Relaxed crystal structures

Ga4AlAs5 (R3m), relaxed in r2SCAN+rVV10:
{"group": "R3m", "cell": {"a": 3.996, "c": 48.908}, "sites": [["Al", "3a", 0, 0, 0], ["Ga", "3a", 0, 0, 0.2001], ["Ga", "3a", 0, 0, 0.4003], ["Ga", "3a", 0, 0, 0.6], ["Ga", "3a", 0, 0, 0.8001], ["As", "3a", 0, 0, 0.0501], ["As", "3a", 0, 0, 0.25], ["As", "3a", 0, 0, 0.4502], ["As", "3a", 0, 0, 0.6501], ["As", "3a", 0, 0, 0.8501]]}

InGa4As4P (R3m), relaxed in r2SCAN+rVV10:
{"group": "R3m", "cell": {"a": 4.026, "c": 49.361}, "sites": [["In", "3a", 0, 0, 0], ["Ga", "3a", 0, 0, 0.2012], ["Ga", "3a", 0, 0, 0.4029], ["Ga", "3a", 0, 0, 0.6003], ["Ga", "3a", 0, 0, 0.802], ["As", "3a", 0, 0, 0.0532], ["As", "3a", 0, 0, 0.2507], ["As", "3a", 0, 0, 0.4524], ["As", "3a", 0, 0, 0.8516], ["P", "3a", 0, 0, 0.6478]]}
